Relaxed structures from a DFT study of these cases:
- dicarbonyl(methylcyclopentadienyl)(nitrosyl)molybdenum adsorbed on a full inhibitor layer of aniline (bound by aniline → C6H6N* + ½ H2; 2.0 per nm²) on bare W(110)
- the reaction Mo(MeCp)(CO)2(NO) → O* + C8H7MoNO2* (Mo(MeCp)(CO)2(NO) = dicarbonyl(methylcyclopentadienyl)(nitrosyl)molybdenum) at a full inhibitor layer of aniline (bound by aniline → C6H6N* + ½ H2; 2.0 per nm²) on bare W(110)
- dicarbonyl(methylcyclopentadienyl)(nitrosyl)molybdenum adsorbed on a full inhibitor layer of aniline (bound by aniline → C6H6N* + ½ H2; 2.0 per nm²), less one molecule per cell, on bare W(110)
- the reaction Mo(MeCp)(CO)2(NO) → O* + C8H7MoNO2* (Mo(MeCp)(CO)2(NO) = dicarbonyl(methylcyclopentadienyl)(nitrosyl)molybdenum) at a full inhibitor layer of aniline (bound by aniline → C6H6N* + ½ H2; 2.0 per nm²), less one molecule per cell, on bare W(110)

They can include metastable forms and reference structures, such as a clean host or a free molecule. Learned potentials proposed many of the starting structures, and made any amorphous part.

A slab (C26H25MoN4O3W84), relaxed in r2SCAN+rVV10 with the first 42 atoms held:
143
Lattice="12.9382 0 0 -5.9863 11.47 0 0 0 27.5" pbc="T T F"
W 3.862 0.273 6
W 11.586 0.819 6
W 6.373 1.365 6
W 1.159 1.912 6
W 8.883 2.458 6
W 3.669 3.004 6
W -1.545 3.55 6
W 6.179 4.096 6
W 0.965 4.643 6
W 8.69 5.189 6
W 3.476 5.735 6
W -1.738 6.281 6
W 5.986 6.827 6
W 0.772 7.374 6
W 8.497 7.92 6
W 3.283 8.466 6
W -1.931 9.012 6
W 5.793 9.558 6
W 0.579 10.104 6
W -4.635 10.651 6
W 3.09 11.197 6
W 0 0 8.235
W 7.724 0.546 8.235
W 2.51 1.092 8.235
W 10.235 1.639 8.235
W 5.021 2.185 8.235
W -0.193 2.731 8.235
W 7.531 3.277 8.235
W 2.317 3.823 8.235
W 10.042 4.37 8.235
W 4.828 4.916 8.235
W -0.386 5.462 8.235
W 7.338 6.008 8.235
W 2.124 6.554 8.235
W -3.09 7.101 8.235
W 4.635 7.647 8.235
W -0.579 8.193 8.235
W 7.145 8.739 8.235
W 1.931 9.285 8.235
W -3.283 9.832 8.235
W 4.441 10.378 8.235
W -0.772 10.924 8.235
W 6.344 1.36 10.442
W 0.958 4.631 10.438
W -1.713 6.272 10.44
W 8.481 7.94 10.44
W 3.84 0.25 10.467
W 11.598 0.852 10.46
W 1.176 1.904 10.478
W 8.852 2.465 10.478
W 3.69 3.01 10.494
W -1.568 3.539 10.476
W 6.186 4.092 10.467
W 8.683 5.195 10.452
W 3.482 5.743 10.507
W 5.961 6.811 10.476
W 0.79 7.389 10.485
W 3.301 8.484 10.513
W -1.943 8.999 10.497
W 5.791 9.568 10.486
W 0.581 10.089 10.464
W -4.637 10.655 10.455
W 3.103 11.198 10.468
W 7.667 0.551 12.61
W 4.944 2.212 12.642
W -0.405 5.44 12.615
W 7.358 5.985 12.632
W 2.134 6.553 12.62
W -3.097 6.975 12.593
W 7.167 8.722 12.565
W 4.503 10.501 12.638
W -0.788 10.881 12.637
W 0.053 0.007 12.723
W 2.548 1.007 12.675
W -0.143 2.757 12.711
W 7.512 3.288 12.659
W 2.282 3.892 12.682
W 10.098 4.359 12.701
W -0.527 8.1 12.723
W 10.213 1.645 12.769
W 4.971 5.002 12.828
W 4.654 7.679 12.787
W 1.92 9.268 12.795
W -3.292 9.815 12.774
N 3.572 9.49 14.11
C 0.696 10.717 14.241
C 7.953 1.621 14.327
N 3.738 1.637 14.369
N 10.267 3.156 14.442
N -0.606 6.704 14.415
C 8.598 7.084 14.472
C 11.301 2.215 14.601
C 3.739 3.021 14.629
C 2.594 5.2 14.634
C -1.891 7.266 14.645
C -4.438 8.578 14.575
C -3.055 6.425 14.715
O 4.422 8.534 14.713
O -0.501 10.973 14.722
C 10.795 0.839 14.836
C 0.631 1.432 14.777
C 2.508 3.748 14.806
C 3.921 5.822 14.818
H 7.718 6.51 14.828
C 5.791 11.214 14.814
C -0.264 2.582 14.855
O 7.719 2.721 14.913
C 5.021 3.627 14.862
C -1.985 8.686 14.853
C 0.206 0.082 14.961
H 4.277 1.046 15
H 7.56 8.938 15.015
C -3.25 9.339 14.958
H 1.659 1.586 15.064
H 9.484 3.035 15.084
C 5.071 5.028 15.096
H 1.771 5.733 15.118
H 0.091 6.978 15.102
Mo 2.466 11.047 15.078
H 5.847 3.014 15.192
H 9.951 5.44 15.16
H 3.93 6.829 15.206
H -1.126 9.222 15.234
H 5.493 10.243 15.195
H -5.078 10.851 15.379
H -0.065 3.42 15.515
H 1.77 3.361 15.489
H 5.934 5.471 15.572
H -3.314 10.218 15.589
H 10.138 0.887 15.706
H 0.466 9.392 16.594
H 3.031 8.609 16.798
C 1.308 10.023 16.83
H 6.365 0.579 16.967
C 2.65 9.605 16.968
C 1.263 11.431 17.024
H 8.353 2.544 17.229
C 8.565 0.414 17.33
C 3.43 10.742 17.28
H 4.501 10.749 17.422
H 10.004 1.993 17.567
C 8.947 1.793 17.752
H 8.777 1.913 18.826

A slab (C26H25MoN4O3W84), relaxed in r2SCAN+rVV10 with the first 42 atoms held:
143
Lattice="12.9382 0 0 -5.9863 11.47 0 0 0 27.5" pbc="T T F"
W 3.862 0.273 6
W 11.586 0.819 6
W 6.373 1.365 6
W 1.159 1.912 6
W 8.883 2.458 6
W 3.669 3.004 6
W -1.545 3.55 6
W 6.179 4.096 6
W 0.965 4.643 6
W 8.69 5.189 6
W 3.476 5.735 6
W -1.738 6.281 6
W 5.986 6.827 6
W 0.772 7.374 6
W 8.497 7.92 6
W 3.283 8.466 6
W -1.931 9.012 6
W 5.793 9.558 6
W 0.579 10.104 6
W -4.635 10.651 6
W 3.09 11.197 6
W 0 0 8.235
W 7.724 0.546 8.235
W 2.51 1.092 8.235
W 10.235 1.639 8.235
W 5.021 2.185 8.235
W -0.193 2.731 8.235
W 7.531 3.277 8.235
W 2.317 3.823 8.235
W 10.042 4.37 8.235
W 4.828 4.916 8.235
W -0.386 5.462 8.235
W 7.338 6.008 8.235
W 2.124 6.554 8.235
W -3.09 7.101 8.235
W 4.635 7.647 8.235
W -0.579 8.193 8.235
W 7.145 8.739 8.235
W 1.931 9.285 8.235
W -3.283 9.832 8.235
W 4.441 10.378 8.235
W -0.772 10.924 8.235
W 0.95 4.628 10.434
W 8.686 5.212 10.444
W -1.721 6.279 10.44
W 8.481 7.954 10.438
W 3.856 0.258 10.504
W 11.593 0.83 10.47
W 6.366 1.332 10.474
W 1.178 1.911 10.487
W 8.859 2.47 10.464
W 3.701 3.011 10.515
W -1.563 3.551 10.465
W 6.182 4.083 10.471
W 3.483 5.73 10.494
W 5.974 6.819 10.471
W 0.767 7.38 10.45
W 3.314 8.481 10.473
W -1.936 9.02 10.513
W 5.798 9.586 10.48
W 0.577 10.101 10.464
W -4.633 10.654 10.457
W 3.096 11.205 10.482
W 2.53 1.019 12.646
W 7.513 3.292 12.553
W -0.415 5.456 12.619
W 7.341 5.997 12.626
W 2.118 6.512 12.593
W -3.117 7.012 12.58
W 7.137 8.753 12.586
W 1.89 9.224 12.65
W 0.045 0.038 12.74
W 7.748 0.554 12.735
W 10.236 1.736 12.707
W 5.02 2.139 12.687
W -0.151 2.77 12.722
W 2.269 3.942 12.735
W 10.068 4.402 12.699
W 4.679 7.663 12.665
W -0.556 8.136 12.702
W -3.274 9.856 12.821
W 4.489 10.527 12.757
W -0.673 10.855 12.786
W 4.968 4.933 12.868
O 2.94 7.917 13.776
N 2.837 10.501 13.823
N 3.601 1.789 14.276
N 10.063 3.153 14.434
N -0.628 6.777 14.4
C 8.572 7.09 14.453
C 3.68 3.157 14.583
C -1.923 7.33 14.609
C 8.45 8.577 14.574
C 11.096 2.235 14.708
C 2.722 5.372 14.658
C -3.068 6.448 14.679
C 10.639 0.865 14.802
C 2.492 3.934 14.85
C 4.13 5.878 14.823
H 7.704 6.492 14.802
C 5.638 11.264 14.809
C 0.46 1.514 14.873
C -0.459 2.629 14.893
C 5.011 3.629 14.903
C 0.067 0.14 14.97
H 3.863 1.141 15.04
H 9.221 2.951 14.97
C -2.06 8.726 14.955
H 7.489 8.921 14.989
C -3.334 9.342 15.026
C -0.578 11.223 14.971
H 0.051 7.034 15.109
C 7.541 1.199 15.172
H 1.477 1.705 15.177
H 5.76 2.925 15.234
C 5.189 5 15.166
H 9.962 5.477 15.153
H 1.969 5.98 15.163
H 4.24 6.904 15.155
H 5.341 10.296 15.208
Mo 1.405 10.737 15.238
H 9.696 0.668 15.291
H -1.219 9.202 15.43
H -5.235 10.919 15.434
H -0.231 3.513 15.477
H 1.769 3.593 15.581
H 6.1 5.359 15.622
H -3.433 10.229 15.637
O 7.63 2.293 15.665
O 4.584 0.014 15.837
H 1.39 7.836 16.329
H 3.709 9.134 16.293
C 1.542 8.845 16.68
C 2.785 9.521 16.694
C 0.566 9.722 17.225
C 2.578 10.811 17.245
H 9.322 0.093 17.416
H -0.483 9.511 17.363
C 1.195 10.942 17.587
H 5.508 0.734 17.993
H 7.073 1.554 18.069
C 6.55 0.625 18.292
H 6.583 0.467 19.373

A slab (C26H25MoN4O3W84), relaxed in r2SCAN+rVV10 with the first 42 atoms held:
143
Lattice="12.9382 0 0 -5.9863 11.47 0 0 0 27.5" pbc="T T F"
W 3.862 0.273 6
W 11.586 0.819 6
W 6.373 1.365 6
W 1.159 1.912 6
W 8.883 2.458 6
W 3.669 3.004 6
W -1.545 3.55 6
W 6.179 4.096 6
W 0.965 4.643 6
W 8.69 5.189 6
W 3.476 5.735 6
W -1.738 6.281 6
W 5.986 6.827 6
W 0.772 7.374 6
W 8.497 7.92 6
W 3.283 8.466 6
W -1.931 9.012 6
W 5.793 9.558 6
W 0.579 10.104 6
W -4.635 10.651 6
W 3.09 11.197 6
W 0 0 8.235
W 7.724 0.546 8.235
W 2.51 1.092 8.235
W 10.235 1.639 8.235
W 5.021 2.185 8.235
W -0.193 2.731 8.235
W 7.531 3.277 8.235
W 2.317 3.823 8.235
W 10.042 4.37 8.235
W 4.828 4.916 8.235
W -0.386 5.462 8.235
W 7.338 6.008 8.235
W 2.124 6.554 8.235
W -3.09 7.101 8.235
W 4.635 7.647 8.235
W -0.579 8.193 8.235
W 7.145 8.739 8.235
W 1.931 9.285 8.235
W -3.283 9.832 8.235
W 4.441 10.378 8.235
W -0.772 10.924 8.235
W 6.363 1.35 10.416
W 0.951 4.643 10.441
W -1.716 6.273 10.446
W 8.476 7.94 10.441
W 3.838 0.252 10.472
W 11.603 0.848 10.465
W 1.18 1.904 10.491
W 8.862 2.46 10.473
W 3.687 3.012 10.46
W -1.569 3.542 10.474
W 6.186 4.094 10.45
W 8.681 5.191 10.46
W 3.477 5.756 10.485
W 5.961 6.808 10.467
W 0.779 7.397 10.485
W 3.295 8.477 10.533
W -1.949 9.006 10.499
W 5.786 9.559 10.492
W 0.58 10.09 10.467
W -4.632 10.665 10.474
W 3.11 11.193 10.471
W 5.013 2.178 12.547
W 7.672 0.556 12.61
W -0.41 5.45 12.622
W 7.357 5.976 12.615
W -3.112 6.98 12.595
W 7.156 8.706 12.567
W 4.504 10.487 12.646
W 0.063 0.009 12.722
W 2.595 1.083 12.734
W -0.17 2.757 12.711
W 7.499 3.29 12.672
W 2.277 3.877 12.661
W 10.092 4.357 12.709
W 4.877 4.937 12.721
W 2.167 6.528 12.683
W -0.534 8.125 12.702
W -0.795 10.885 12.669
W 10.221 1.636 12.766
W 1.918 9.281 12.799
W -3.293 9.825 12.783
W 4.634 7.62 12.865
N 3.563 9.486 14.127
C 7.89 1.63 14.343
C 0.695 10.75 14.268
N 4.013 2.084 14.374
N -0.64 6.776 14.403
N 10.257 3.143 14.452
C 8.567 7.087 14.47
C 11.312 2.211 14.593
C 3.795 3.499 14.563
C -1.933 7.316 14.629
C 8.453 8.581 14.57
C 0.654 1.409 14.688
C 2.045 5.25 14.735
C -3.076 6.45 14.719
O 4.436 8.539 14.722
O -0.499 11.009 14.742
C 10.802 0.836 14.835
C -0.242 2.578 14.838
C 2.411 3.847 14.793
H 7.694 6.5 14.83
C 5.798 11.213 14.822
C 0.217 0.067 14.947
O 7.58 2.736 14.88
C 4.819 4.46 14.912
C 4.446 5.845 14.923
C 3.044 6.285 14.858
C -2.047 8.732 14.87
H 1.698 1.555 14.965
H 7.498 8.934 14.987
C -3.317 9.356 14.984
H 4.427 1.561 15.145
H 9.489 3.011 15.109
H 0.049 7.052 15.098
Mo 2.47 11.083 15.094
H 1.069 5.448 15.16
H 9.948 5.469 15.171
H 5.498 10.246 15.212
H 5.775 4.132 15.298
H -1.194 9.27 15.264
H 5.15 6.524 15.388
H 2.792 7.169 15.43
H -5.08 10.844 15.394
H 1.862 3.211 15.468
H -0.032 3.366 15.554
H -3.395 10.231 15.615
H 10.158 0.897 15.714
H 0.566 9.327 16.61
C 1.367 10.01 16.844
H 6.309 0.513 16.93
H 3.174 8.7 16.887
C 2.729 9.675 17.017
C 1.239 11.419 17.012
H 8.178 2.595 17.185
C 8.509 0.483 17.328
C 3.435 10.859 17.32
H 9.857 2.143 17.536
H 4.502 10.929 17.479
C 8.811 1.889 17.724
H 8.633 2.02 18.795

A slab (C18H18N3W84), relaxed in r2SCAN+rVV10 with the first 42 atoms held:
123
Lattice="12.9382 0 0 -5.9863 11.47 0 0 0 22.5" pbc="T T F"
W 3.862 0.273 6
W 11.586 0.819 6
W 6.373 1.365 6
W 1.159 1.912 6
W 8.883 2.458 6
W 3.669 3.004 6
W -1.545 3.55 6
W 6.179 4.096 6
W 0.965 4.643 6
W 8.69 5.189 6
W 3.476 5.735 6
W -1.738 6.281 6
W 5.986 6.827 6
W 0.772 7.374 6
W 8.497 7.92 6
W 3.283 8.466 6
W -1.931 9.012 6
W 5.793 9.558 6
W 0.579 10.104 6
W -4.635 10.651 6
W 3.09 11.197 6
W 0 0 8.235
W 7.724 0.546 8.235
W 2.51 1.092 8.235
W 10.235 1.639 8.235
W 5.021 2.185 8.235
W -0.193 2.731 8.235
W 7.531 3.277 8.235
W 2.317 3.823 8.235
W 10.042 4.37 8.235
W 4.828 4.916 8.235
W -0.386 5.462 8.235
W 7.338 6.008 8.235
W 2.124 6.554 8.235
W -3.09 7.101 8.235
W 4.635 7.647 8.235
W -0.579 8.193 8.235
W 7.145 8.739 8.235
W 1.931 9.285 8.235
W -3.283 9.832 8.235
W 4.441 10.378 8.235
W -0.772 10.924 8.235
W 6.388 1.334 10.437
W 8.873 2.475 10.44
W 8.481 7.949 10.447
W 3.851 0.266 10.51
W 11.591 0.832 10.479
W 1.172 1.905 10.503
W 3.694 3 10.481
W -1.563 3.551 10.476
W 6.182 4.077 10.459
W 0.945 4.637 10.46
W 8.69 5.214 10.458
W 3.472 5.734 10.463
W -1.714 6.275 10.456
W 5.967 6.818 10.478
W 0.77 7.372 10.463
W 3.29 8.474 10.478
W -1.951 9 10.487
W 5.789 9.582 10.49
W 0.576 10.087 10.468
W -4.635 10.671 10.488
W 3.104 11.207 10.472
W 7.493 3.275 12.543
W 7.7 0.515 12.612
W 7.369 5.959 12.628
W -3.106 7.015 12.615
W 7.148 8.715 12.591
W 1.986 9.296 12.621
W -0.732 10.884 12.616
W 2.595 1.082 12.738
W 10.156 1.654 12.688
W 5.057 2.153 12.67
W 2.238 3.872 12.673
W 10.08 4.377 12.701
W 4.846 4.912 12.73
W -0.425 5.465 12.651
W 2.163 6.566 12.66
W 4.697 7.622 12.673
W -0.508 8.175 12.67
W 4.461 10.361 12.692
W 0.016 0.023 12.755
W -0.211 2.738 12.751
W -3.277 9.87 12.814
N 3.976 2.231 14.446
N 9.949 3.103 14.443
N -0.613 6.974 14.417
C 8.604 7.147 14.518
C 3.706 3.653 14.588
C -1.905 7.525 14.616
C -4.496 8.63 14.58
C 10.924 2.127 14.733
C 5.43 11.156 14.744
C 10.425 0.764 14.804
C 2.305 3.946 14.825
C 1.9 5.335 14.805
C 4.263 6.069 14.754
C -3.008 6.605 14.763
C 0.306 1.368 14.855
C -0.61 2.504 14.897
H 9.07 2.902 14.914
C 4.709 4.677 14.889
C 2.834 6.421 14.856
H 7.761 6.533 14.889
C -2.072 8.952 14.912
H 7.453 8.956 14.939
C 12.811 0.005 14.955
C -3.39 9.468 15.026
H 0.08 7.252 15.108
H 5.122 10.174 15.117
H 1.32 1.538 15.201
H 0.904 5.499 15.193
H -2.846 5.635 15.218
H 4.951 6.812 15.167
H 9.491 0.576 15.325
H 4.244 1.748 15.299
H 5.622 4.425 15.41
H 2.578 7.296 15.446
H -1.247 9.495 15.364
H 1.751 3.266 15.457
H -5.48 10.781 15.485
H -0.385 3.343 15.551
H -3.564 10.361 15.611

A slab (C26H25MoN4O3W84), relaxed in r2SCAN+rVV10 with the first 42 atoms held:
143
Lattice="12.9382 0 0 -5.9863 11.47 0 0 0 27.5" pbc="T T F"
W 3.862 0.273 6
W 11.586 0.819 6
W 6.373 1.365 6
W 1.159 1.912 6
W 8.883 2.458 6
W 3.669 3.004 6
W -1.545 3.55 6
W 6.179 4.096 6
W 0.965 4.643 6
W 8.69 5.189 6
W 3.476 5.735 6
W -1.738 6.281 6
W 5.986 6.827 6
W 0.772 7.374 6
W 8.497 7.92 6
W 3.283 8.466 6
W -1.931 9.012 6
W 5.793 9.558 6
W 0.579 10.104 6
W -4.635 10.651 6
W 3.09 11.197 6
W 0 0 8.235
W 7.724 0.546 8.235
W 2.51 1.092 8.235
W 10.235 1.639 8.235
W 5.021 2.185 8.235
W -0.193 2.731 8.235
W 7.531 3.277 8.235
W 2.317 3.823 8.235
W 10.042 4.37 8.235
W 4.828 4.916 8.235
W -0.386 5.462 8.235
W 7.338 6.008 8.235
W 2.124 6.554 8.235
W -3.09 7.101 8.235
W 4.635 7.647 8.235
W -0.579 8.193 8.235
W 7.145 8.739 8.235
W 1.931 9.285 8.235
W -3.283 9.832 8.235
W 4.441 10.378 8.235
W -0.772 10.924 8.235
W 6.354 1.367 10.42
W 6.18 4.095 10.445
W 0.95 4.639 10.435
W -1.71 6.274 10.436
W 8.505 7.943 10.427
W 3.833 0.258 10.467
W 11.587 0.822 10.507
W 1.178 1.914 10.492
W 8.867 2.452 10.482
W 3.678 3.023 10.478
W -1.57 3.529 10.473
W 8.679 5.191 10.453
W 3.465 5.727 10.458
W 5.97 6.821 10.474
W 0.781 7.404 10.469
W 3.297 8.506 10.516
W -1.945 9.007 10.491
W 5.81 9.579 10.502
W 0.578 10.095 10.466
W -4.636 10.662 10.479
W 3.121 11.194 10.53
W 7.614 0.581 12.615
W 4.994 2.204 12.56
W -0.415 5.455 12.603
W 7.39 5.961 12.593
W 2.135 6.591 12.586
W -3.104 6.988 12.592
W 4.668 7.533 12.599
W 7.179 8.763 12.609
W -0.812 10.891 12.631
W 2.576 1.085 12.707
W -0.157 2.78 12.723
W 7.509 3.277 12.682
W 2.27 3.947 12.687
W 10.111 4.362 12.683
W -0.558 8.129 12.71
W 0.089 0.081 12.753
W 10.24 1.61 12.836
W 4.956 4.919 12.818
W -3.322 9.828 12.777
W 4.565 10.352 12.847
W 1.943 9.332 12.852
O 5.613 8.703 13.888
N 3.269 9.702 14.237
C 7.979 1.728 14.329
N 3.867 1.919 14.338
C 0.55 10.946 14.328
N 10.285 3.217 14.449
N -0.588 6.71 14.401
C 8.62 7.141 14.506
C 11.331 2.299 14.648
C 3.829 3.328 14.588
C 2.523 5.419 14.583
C -1.864 7.286 14.636
C -4.389 8.634 14.647
C 3.845 6.134 14.652
C -3.041 6.467 14.728
O -0.664 11.075 14.747
C 0.676 1.518 14.764
O 7.719 2.882 14.836
C 2.533 3.956 14.791
H 7.739 6.567 14.849
C -1.923 8.706 14.846
C 10.832 0.945 14.915
C -0.224 2.677 14.857
C 5.822 11.323 14.909
C 0.247 0.171 15.004
H 4.33 1.334 15.034
H 1.712 1.69 15.03
C 5.026 4.007 15.006
H 3.818 7.175 14.978
C -3.177 9.376 14.973
H 9.503 3.118 15.096
C 5.009 5.406 15.099
H 1.714 5.898 15.138
H 0.113 6.99 15.081
H 7.653 9.007 15.141
Mo 2.303 11.243 15.105
H 9.958 5.479 15.165
H -1.05 9.209 15.233
H 5.892 3.441 15.319
H 5.513 10.364 15.309
H -5.035 10.946 15.431
H -0.005 3.517 15.507
H 5.838 5.948 15.533
H 1.882 3.541 15.552
H -3.217 10.253 15.607
H 10.136 0.97 15.749
H 0.367 9.598 16.725
C 1.201 10.25 16.929
H 6.225 0.798 16.99
H 2.934 8.858 17.025
C 7.118 0.197 17.078
C 2.543 9.858 17.134
H 8.169 2.803 17.209
C 8.42 0.679 17.372
C 3.298 11.014 17.4
H 9.837 2.291 17.512
H 4.366 11.045 17.563
C 8.789 2.079 17.737
H 8.652 2.233 18.812

A slab (C20H19MoN3O3W84), relaxed in r2SCAN+rVV10 with the first 42 atoms held:
130
Lattice="12.9382 0 0 -5.9863 11.47 0 0 0 25" pbc="T T F"
W 3.862 0.273 6
W 11.586 0.819 6
W 6.373 1.365 6
W 1.159 1.912 6
W 8.883 2.458 6
W 3.669 3.004 6
W -1.545 3.55 6
W 6.179 4.096 6
W 0.965 4.643 6
W 8.69 5.189 6
W 3.476 5.735 6
W -1.738 6.281 6
W 5.986 6.827 6
W 0.772 7.374 6
W 8.497 7.92 6
W 3.283 8.466 6
W -1.931 9.012 6
W 5.793 9.558 6
W 0.579 10.104 6
W -4.635 10.651 6
W 3.09 11.197 6
W 0 0 8.235
W 7.724 0.546 8.235
W 2.51 1.092 8.235
W 10.235 1.639 8.235
W 5.021 2.185 8.235
W -0.193 2.731 8.235
W 7.531 3.277 8.235
W 2.317 3.823 8.235
W 10.042 4.37 8.235
W 4.828 4.916 8.235
W -0.386 5.462 8.235
W 7.338 6.008 8.235
W 2.124 6.554 8.235
W -3.09 7.101 8.235
W 4.635 7.647 8.235
W -0.579 8.193 8.235
W 7.145 8.739 8.235
W 1.931 9.285 8.235
W -3.283 9.832 8.235
W 4.441 10.378 8.235
W -0.772 10.924 8.235
W 6.36 1.339 10.44
W 3.478 5.727 10.441
W -1.946 9.03 10.435
W -4.644 10.654 10.445
W 3.856 0.269 10.485
W 11.59 0.829 10.465
W 1.157 1.907 10.47
W 8.869 2.484 10.457
W 3.665 2.998 10.487
W -1.555 3.553 10.489
W 6.178 4.076 10.467
W 0.951 4.634 10.497
W 8.696 5.198 10.463
W -1.739 6.268 10.481
W 5.982 6.821 10.452
W 0.796 7.375 10.484
W 8.489 7.926 10.463
W 3.289 8.475 10.472
W 5.789 9.576 10.48
W 0.585 10.093 10.529
W 3.089 11.191 10.496
W 7.468 3.325 12.548
W 7.733 0.62 12.638
W 2.521 1.001 12.633
W 7.358 6.027 12.634
W 2.16 6.569 12.616
W -3.123 7.017 12.616
W 4.62 7.698 12.607
W -0.722 8.158 12.62
W 7.138 8.678 12.589
W 10.22 1.659 12.658
W 5.011 2.168 12.696
W 2.403 3.78 12.699
W 10.127 4.396 12.743
W 4.888 5.044 12.68
W -0.367 5.419 12.723
W -3.308 9.786 12.669
W 4.469 10.4 12.711
W -5.943 11.438 12.711
W -0.123 2.723 12.75
W 1.968 9.261 12.849
W -0.734 10.883 12.757
C 0.776 7.67 14.046
N 1.055 10.797 14.133
O 0.887 6.321 14.332
C -1.721 9.528 14.252
N 3.815 1.218 14.351
N 10.068 3.029 14.423
O 7.601 0.471 14.714
C 10.579 0.679 14.742
C 11.079 2.06 14.653
C 4.116 2.546 14.719
O -2.96 9.624 14.711
C 2.996 3.476 14.833
C 3.378 4.865 14.769
C 5.578 11.074 14.755
H 4.202 0.489 14.945
C 0.439 1.287 14.894
C -0.463 2.43 14.9
C 5.509 2.911 14.855
C 5.801 4.341 14.927
C 4.752 5.285 14.94
H 9.227 2.823 14.956
C 6.967 11.4 14.957
H 2.642 5.589 15.095
Mo 0.095 9.289 15.059
H 5.265 10.099 15.133
H 9.629 0.518 15.247
H 1.456 1.464 15.214
H 6.218 2.196 15.265
H 6.779 4.66 15.279
H 4.948 6.293 15.287
H -5.28 10.657 15.336
H 2.187 3.22 15.514
H -0.251 3.258 15.572
H 0.145 6.81 16.745
H -2.56 11.039 16.821
C 0.099 7.875 16.916
H -2.091 8.301 16.884
H 2.256 8.464 16.999
C -1.078 8.659 16.988
C 1.215 8.75 17.042
H 4.808 0.651 17.127
C -0.706 10.026 17.175
C 0.714 10.071 17.197
H 1.309 10.97 17.265
C -1.641 11.169 17.396
H -1.919 11.229 18.452

A slab (C20H19MoN3O3W84), relaxed in r2SCAN+rVV10 with the first 42 atoms held:
130
Lattice="12.9382 0 0 -5.9863 11.47 0 0 0 25" pbc="T T F"
W 3.862 0.273 6
W 11.586 0.819 6
W 6.373 1.365 6
W 1.159 1.912 6
W 8.883 2.458 6
W 3.669 3.004 6
W -1.545 3.55 6
W 6.179 4.096 6
W 0.965 4.643 6
W 8.69 5.189 6
W 3.476 5.735 6
W -1.738 6.281 6
W 5.986 6.827 6
W 0.772 7.374 6
W 8.497 7.92 6
W 3.283 8.466 6
W -1.931 9.012 6
W 5.793 9.558 6
W 0.579 10.104 6
W -4.635 10.651 6
W 3.09 11.197 6
W 0 0 8.235
W 7.724 0.546 8.235
W 2.51 1.092 8.235
W 10.235 1.639 8.235
W 5.021 2.185 8.235
W -0.193 2.731 8.235
W 7.531 3.277 8.235
W 2.317 3.823 8.235
W 10.042 4.37 8.235
W 4.828 4.916 8.235
W -0.386 5.462 8.235
W 7.338 6.008 8.235
W 2.124 6.554 8.235
W -3.09 7.101 8.235
W 4.635 7.647 8.235
W -0.579 8.193 8.235
W 7.145 8.739 8.235
W 1.931 9.285 8.235
W -3.283 9.832 8.235
W 4.441 10.378 8.235
W -0.772 10.924 8.235
W 6.363 1.347 10.436
W 8.875 2.469 10.45
W 6.19 4.083 10.439
W -1.953 9.031 10.435
W 3.856 0.287 10.47
W 11.596 0.823 10.472
W 1.168 1.905 10.504
W 3.679 3.006 10.496
W -1.552 3.563 10.491
W 0.948 4.643 10.473
W 8.698 5.205 10.455
W 3.477 5.723 10.462
W -1.747 6.283 10.459
W 5.965 6.823 10.482
W 0.783 7.372 10.49
W 8.484 7.914 10.458
W 3.297 8.465 10.485
W 5.8 9.573 10.496
W 0.564 10.1 10.47
W -4.624 10.659 10.472
W 3.09 11.189 10.496
W 7.497 3.3 12.503
W 7.369 6.018 12.641
W -3.122 7.073 12.612
W 7.164 8.695 12.603
W -3.256 9.813 12.583
W 7.694 0.615 12.672
W 2.57 1.014 12.692
W 10.201 1.655 12.662
W 4.99 2.191 12.665
W -0.147 2.715 12.736
W 2.291 3.888 12.708
W 10.086 4.393 12.715
W 4.964 4.935 12.723
W 2.11 6.576 12.702
W 4.675 7.614 12.653
W -0.674 8.166 12.657
W 4.52 10.431 12.746
W -0.714 10.851 12.662
W -0.445 5.432 12.797
W 2.029 9.321 12.766
W -5.923 11.43 12.781
N 0.528 6.998 14.07
C 0.866 10.873 14.267
N 3.785 1.647 14.421
N 10 3.048 14.409
C 2.944 8.976 14.495
C 2.848 5.272 14.648
C 11.008 2.09 14.673
C 3.89 3.032 14.695
O -0.084 5.811 14.703
C 4.215 5.87 14.663
O 7.501 0.422 14.781
C 10.54 0.699 14.772
C 5.209 3.606 14.824
C 2.694 3.823 14.835
C 5.566 11.115 14.804
C 0.39 1.389 14.928
C -0.542 2.495 14.893
H 9.149 2.846 14.928
C 5.366 5.036 14.926
Mo 0.221 9.013 14.894
C 0.001 0.018 15
H 4.298 6.896 15.035
H 4.29 1.036 15.055
H 6.036 2.963 15.118
H 2.091 5.83 15.197
H 9.592 0.515 15.271
H 1.401 1.599 15.253
H 5.287 10.163 15.251
H 6.264 5.458 15.363
H -5.302 10.78 15.447
H -0.343 3.384 15.485
H 1.917 3.479 15.508
O 3.375 8.836 15.601
H -2.337 7.652 15.734
H -2.384 10.339 15.803
C -1.583 8.291 16.166
C -1.601 9.711 16.206
H 5.527 0.83 16.57
C -0.382 7.867 16.812
H -0.054 6.844 16.905
C -0.435 10.17 16.899
C 5.876 0.098 17.298
C 0.306 9.02 17.266
H 6.952 0.238 17.399
H 1.276 9.034 17.744
H 5.404 0.329 18.257
